Relaxed structures from a DFT study of amorphous Cu50Si50; melt-quenched

They can include metastable forms, forms that only their symmetry keeps from distorting, and reference structures, such as a clean host or a free molecule. Many lattices were held, and may come from another functional. Learned potentials proposed many of the starting structures, and made any amorphous part.

A cell of the glass (70 Cu and 70 Si atoms), relaxed in PBEsol with its volume free:
140
Lattice="12.4767 0 0 0 12.4767 0 0 0 12.4767" pbc="T T T"
Si 10.877 3.421 0.155
Si 12.013 8.873 0.178
Cu 3.709 8.297 0.628
Si 4.903 12.351 0.628
Cu 2.005 2.122 0.721
Si 1.489 12.314 0.737
Cu 12.06 1.439 0.921
Cu 0.7 4.612 1.058
Cu 3.293 10.658 1.138
Si 10.364 10.791 1.077
Cu 5.004 4.433 1.168
Cu 8.977 4.728 1.214
Si 3.246 6.08 1.249
Cu 7.967 7.187 1.334
Si 1.543 8.688 1.43
Cu 7.08 3.122 1.56
Cu 10.08 8.487 1.609
Si 6.953 11.842 1.639
Cu 9.558 2.243 1.833
Cu 5.443 6.941 1.798
Cu 12.074 6.93 1.826
Cu 3.292 0.536 2.189
Si 4.983 2.213 2.211
Cu 2.881 3.779 2.265
Si 11.223 4.525 2.298
Si 6.956 5.324 2.435
Cu 1.19 10.767 2.508
Cu 9.255 12.322 2.608
Si 9.728 6.334 2.744
Si 4.46 9.032 2.75
Si 1.21 2.249 2.895
Si 1.559 6.124 2.906
Si 7.306 1.311 2.959
Si 11.388 1.264 3.17
Si 8.231 8.661 3.237
Si 6.466 10.181 3.187
Cu 10.121 10.141 3.334
Cu 8.306 3.676 3.574
Cu 3.946 5.556 3.607
Cu 0.895 8.427 3.612
Si 3.495 11.064 3.615
Si 11.885 11.536 3.838
Si 11.096 7.984 3.92
Cu 1.673 0.253 4.094
Cu 5.028 0.609 4.063
Si 4.296 3.24 4.304
Cu 9.236 1.568 4.356
Si 10.778 3.367 4.373
Cu 1.756 4.237 4.426
Si 4.072 7.619 4.649
Si 7.217 5.293 4.857
Cu 1.433 10.478 4.938
Cu 10.458 5.769 4.965
Cu 0.423 6.471 5.014
Cu 7.474 12.373 4.973
Cu 0.378 2.152 5.132
Cu 6.606 2.361 5.08
Si 7.777 7.638 5.324
Si 5.637 10.905 5.341
Cu 9.909 11.738 5.308
Si 2.843 1.785 5.419
Si 9.532 9.377 5.457
Si 5.043 5.095 5.687
Si 2.02 8.257 5.67
Cu 3.413 11.922 5.777
Cu 8.741 3.553 5.981
Si 12.35 4.408 5.958
Si 5.739 8.589 5.969
Cu 2.759 5.92 6.14
Cu 11.521 8.251 6.216
Si 12.255 11.861 6.188
Cu 5.5 0.501 6.529
Si 9.104 1.078 6.629
Cu 1.904 3.414 6.83
Si 8.858 5.845 6.777
Cu 11.04 2.554 6.921
Cu 4.955 3.004 6.893
Cu 8.131 10.74 6.882
Si 2.385 10.255 7.054
Cu 11.148 6.073 7.389
Cu 10.596 10.317 7.381
Cu 0.682 1.095 7.544
Si 7.139 2.111 7.46
Si 0.886 7.091 7.484
Cu 9.198 8.09 7.478
Cu 3.237 1.333 7.609
Cu 4.597 5.353 7.924
Cu 10.81 0.281 7.951
Si 5.413 7.609 8.126
Si 0.327 10.254 8.118
Si 6.322 11.377 8.174
Cu 3.982 11.529 8.237
Si 8.082 4.125 8.347
Cu 0.08 4.322 8.359
Si 2.298 5.267 8.45
Si 3.477 8.841 8.534
Si 7.333 9.142 8.622
Cu 7.5 6.48 8.669
Cu 11.585 8.316 8.672
Cu 8.268 0.212 8.756
Cu 5.392 1.169 8.873
Si 10.33 4.268 9.009
Si 4.043 3.299 9.079
Cu 1.709 2.726 9.18
Si 11.813 2.196 9.271
Si 2.219 0.263 9.373
Cu 1.791 7.632 9.631
Cu 10.057 6.704 9.655
Cu 5.236 9.901 9.705
Cu 12.445 11.967 9.696
Si 9.39 9.073 9.848
Si 10.12 11.381 9.775
Cu 7.442 2.276 9.884
Cu 7.068 4.714 10.409
Si 5.704 6.775 10.462
Cu 0.345 9.571 10.483
Si 6.513 11.817 10.552
Si 1.382 5.445 10.678
Si 12.145 7.332 10.759
Si 3.12 9.143 10.933
Si 8.986 0.798 10.992
Si 4.756 4.604 10.977
Si 2.776 1.981 11.063
Cu 11.627 5.076 11.051
Cu 8.017 6.935 11.144
Si 1.883 11.244 11.142
Si 11.321 1.016 11.231
Si 5.024 1.225 11.177
Si 9.305 4.941 11.227
Cu 3.404 6.612 11.312
Cu 0.526 3.072 11.422
Cu 8.546 2.886 12.024
Si 6.23 3.037 11.952
Si 5.134 10.131 12.037
Cu 12.053 11.348 12.101
Cu 2.783 4.298 12.236
Si 8.696 9.011 12.198
Si 8.301 11.403 12.264
Cu 10.297 6.801 12.376
Si 6.314 8.147 12.399

A cell of the glass (70 Cu and 70 Si atoms), relaxed in PBEsol with its volume free:
140
Lattice="12.4736 0 0 0 12.4736 0 0 0 12.4736" pbc="T T T"
Cu 4.753 3.298 0.203
Si 6.894 7.792 0.268
Si 1.083 8.714 0.441
Cu 7.567 10.145 0.481
Si 6.007 12.033 0.475
Si 9.868 4.492 0.679
Si 3.151 5.055 0.957
Cu 4.777 6.893 0.993
Si 12.172 10.652 1.026
Cu 4.124 0.945 1.097
Si 1.604 1.875 1.05
Si 6.825 3.867 1.29
Cu 11.424 8.095 1.312
Si 11.161 1.003 1.401
Cu 0.993 6.511 1.358
Cu 3.181 8.807 1.463
Si 0.884 4.061 1.571
Si 9.854 9.922 1.556
Si 9.27 6.548 1.769
Si 4.061 11.049 1.756
Cu 5.578 9.208 1.928
Si 7.458 0.56 2.015
Cu 6.902 6.126 1.968
Cu 0.616 0.006 2.304
Cu 7.895 8.535 2.36
Si 9.498 12.019 2.436
Si 4.989 2.644 2.487
Si 10.746 3.081 2.454
Si 1.746 10.383 2.576
Cu 8.664 4.363 2.808
Cu 4.674 5.219 2.822
Cu 2.702 1.571 3.098
Cu 2.182 5.285 3.262
Si 12.186 7.028 3.314
Cu 7.121 2.453 3.401
Si 4.22 7.584 3.36
Cu 10.144 8.303 3.374
Cu 12.182 4.609 3.5
Cu 1.859 8.113 3.475
Cu 11.05 0.584 3.827
Si 3.471 11.924 3.921
Si 10.095 5.947 4.055
Si 6.274 9.081 4.159
Cu 9.379 2.363 4.319
Si 3.711 3.587 4.283
Si 6.557 5.723 4.26
Si 7.129 0.262 4.41
Si 0.789 0.921 4.493
Cu 8.106 7.498 4.622
Cu 1.401 3.328 4.877
Si 2.254 10.071 4.928
Si 5.468 11.18 4.866
Si 9.237 11.905 4.935
Si 11.61 2.727 4.969
Si 8.002 4.094 5.197
Cu 4.324 5.827 5.234
Si 9.194 9.56 5.162
Cu 2.889 1.464 5.509
Si 0.388 7.677 5.546
Si 1.898 5.588 5.66
Cu 2.767 7.91 5.719
Cu 11.847 5.427 5.791
Si 0.521 11.393 5.793
Si 6.89 2.077 5.905
Si 5.162 7.91 5.934
Si 11.428 9.52 6.017
Cu 10.324 1.012 6.323
Si 4.739 2.789 6.312
Cu 9.32 5.859 6.271
Cu 10.002 3.469 6.592
Cu 6.693 6.169 6.648
Cu 7.366 8.849 6.607
Si 4.68 11.173 7.075
Cu 0 3.358 7.232
Cu 2.657 3.832 7.152
Cu 11.082 7.448 7.265
Si 3.791 0.862 7.547
Cu 11.203 11.472 7.502
Cu 8.708 11.84 7.532
Cu 3.45 6.313 7.618
Si 3.569 9.153 7.562
Cu 9.578 9.387 7.586
Si 8.445 1.826 7.731
Cu 7.749 4.119 7.66
Si 5.122 4.588 7.888
Si 1.008 5.55 7.927
Cu 1.666 1.706 7.987
Si 10.968 5.164 8.04
Si 8.543 7.15 8.049
Cu 1.493 7.97 7.956
Si 1.154 11.87 7.989
Si 11.834 1.228 8.195
Cu 5.658 8.093 8.22
Si 6.706 10.692 8.201
Cu 5.82 2.047 8.491
Cu 12.037 9.459 8.797
Cu 9.886 3.351 9.157
Cu 6.855 5.83 9.163
Cu 2.04 10.098 9.18
Cu 4.983 12.247 9.276
Si 1.656 3.756 9.403
Cu 12.19 6.9 9.35
Cu 7.735 9.029 9.434
Si 7.336 0.249 9.483
Cu 9.718 0.693 9.478
Cu 3.557 2.234 9.527
Si 9.98 10.64 9.476
Cu 10.047 8.175 9.806
Cu 3.639 8.258 9.842
Cu 4.537 5.904 9.874
Cu 12.094 11.852 9.883
Cu 7.653 2.619 9.98
Cu 2.101 6.182 9.979
Cu 2.397 12.449 9.986
Si 5.443 3.71 10.318
Cu 10.381 5.534 10.319
Si 12.038 3.722 10.435
Si 5.95 7.738 10.502
Si 1.141 8.339 10.461
Si 3.909 10.607 10.59
Si 8.342 6.802 10.732
Si 11.524 1.512 10.763
Cu 6.379 10.889 10.832
Cu 5.638 1.304 11.223
Cu 3.11 4.211 11.179
Si 8.482 4.355 11.247
Si 8.691 11.423 11.301
Cu 0.911 10.496 11.392
Si 2.951 1.665 11.648
Si 11.524 7.391 11.559
Cu 10.795 10.064 11.604
Cu 6.366 5.474 11.794
Si 9.595 0.997 12.092
Si 2.878 7.106 12.068
Cu 4.814 9.058 12.058
Cu 0.399 0.243 12.247
Si 11.969 5.102 12.341
Si 7.526 2.031 12.429
Cu 9.289 8.207 12.392
Si 2.698 11.764 12.366

A cell of the glass (70 Cu and 70 Si atoms), relaxed in PBEsol with its volume free:
140
Lattice="12.5183 0 0 0 12.5183 0 0 0 12.5183" pbc="T T T"
Si 1.621 6.685 0.006
Si 9.731 6.749 0.083
Cu 9.336 2.838 0.666
Cu 2.294 4.467 0.746
Si 6.239 8.638 0.726
Cu 11.397 11.296 0.692
Si 9.548 0.325 0.88
Si 11.736 3.362 1.008
Cu 4.728 3.479 1.099
Si 3.011 10.659 1.172
Si 8.112 5.606 1.286
Si 11.616 7.303 1.418
Cu 9.159 10.493 1.411
Si 5.994 1.471 1.468
Si 2.564 2.215 1.544
Cu 7.283 12.008 1.548
Cu 2.554 8.217 1.635
Si 0.218 1.237 1.7
Cu 4.246 5.925 1.748
Cu 4.044 12.5 2.032
Cu 0.784 9.915 2.121
Si 12.281 5.205 2.268
Cu 10.553 1.952 2.523
Si 1.967 5.999 2.536
Cu 8.131 1.555 2.66
Si 8.91 3.868 2.736
Si 11.132 10.586 2.951
Si 6.248 8.649 3.052
Cu 4.304 2.069 3.159
Si 5.028 4.306 3.299
Si 8.023 6.948 3.273
Cu 9.338 8.986 3.329
Cu 2.97 10.215 3.445
Si 7.559 10.617 3.414
Si 11.787 8.339 3.52
Cu 6.118 0.267 3.642
Cu 2.012 1.118 3.572
Si 10.618 5.025 3.898
Cu 5.691 6.527 3.909
Si 0.83 11.506 3.882
Cu 1.773 7.955 3.95
Cu 12.19 1.092 4.061
Si 7.229 4.363 4.295
Cu 3.367 5.786 4.443
Cu 5.268 10.406 4.429
Si 3.803 12.33 4.376
Cu 0.902 4.58 4.463
Si 4.122 8.3 4.49
Si 9.945 1.422 4.727
Cu 9.892 7.108 4.736
Si 3.201 3.42 4.838
Cu 5.83 2.652 5.026
Cu 11.053 11.612 5.056
Si 7.678 1.244 5.151
Si 1.037 2.393 5.445
Cu 11.228 3.286 5.444
Si 9.081 10.156 5.417
Cu 7.609 6.231 5.53
Cu 7.142 11.471 5.624
Cu 0.139 8.241 5.744
Cu 11.618 5.743 5.906
Cu 8.71 3.364 6.032
Si 1.066 10.511 6.004
Cu 5.323 0.47 6.122
Si 1.56 6.261 6.06
Cu 3.01 1.209 6.196
Si 5.501 6.724 6.38
Cu 3.456 11.041 6.388
Si 2.473 8.638 6.534
Cu 11.466 1.03 6.553
Si 8.442 8.061 6.585
Cu 9.241 12.404 6.554
Cu 4.901 8.979 6.688
Cu 6.46 4.436 6.817
Si 11.254 9.967 6.803
Si 4.552 2.952 6.948
Si 3.698 5.237 6.854
Si 10.708 7.647 6.962
Cu 0.561 4.159 7.107
Cu 7.039 1.947 7.32
Si 10.253 4.596 7.515
Cu 7.737 10.052 7.514
Si 5.507 11.064 7.626
Cu 1.139 1.654 7.676
Si 0.225 11.981 7.659
Cu 0.148 6.818 7.9
Si 11.391 2.663 8.178
Si 2.652 12.258 8.298
Si 8.119 3.733 8.44
Si 7.842 12.296 8.396
Cu 4.538 7.151 8.527
Cu 2.083 5.493 8.579
Si 6.921 6.019 8.638
Cu 5.542 0.623 8.724
Cu 3.385 2.052 8.714
Cu 10.051 0.778 8.813
Si 2.167 7.924 8.787
Cu 8.193 7.949 9.042
Si 5.93 9.027 8.956
Cu 5.652 3.301 9.11
Si 11.73 10.495 9.185
Si 1.095 3.333 9.313
Si 10.71 7.237 9.303
Cu 9.162 5.503 9.579
Cu 7.56 1.734 9.76
Si 3.573 4.183 9.878
Cu 7.775 10.235 9.989
Si 9.901 9.263 10.146
Cu 1.659 1.143 10.206
Cu 3.807 8.889 10.214
Cu 5.254 10.993 10.173
Cu 0.486 7.118 10.325
Si 1.047 9.458 10.287
Si 11.741 1.757 10.363
Si 5.48 5.515 10.444
Si 4.106 0.6 10.528
Cu 2.623 11.206 10.475
Cu 3.192 6.451 10.562
Si 8.62 12.32 10.709
Si 10.895 11.983 10.845
Si 8.281 3.51 11.032
Cu 1.135 4.879 11.062
Si 11.236 5.742 11.079
Si 10.67 3.525 11.396
Cu 5.615 2.226 11.53
Si 3.3 2.753 11.735
Cu 8.188 8.489 11.913
Cu 0.147 0.376 12.017
Cu 0.956 2.639 12.131
Cu 7.707 1.251 12.248
Si 4.536 9.904 12.154
Si 7.092 10.669 12.168
Si 1.117 10.837 12.329
Si 6.547 4.298 12.385
Si 4.054 7.526 12.429
Cu 0.288 8.627 12.433
Cu 5.357 12.297 12.393
Cu 2.635 0.373 12.467
Cu 6.194 6.513 12.507
Si 10.43 9.138 12.46
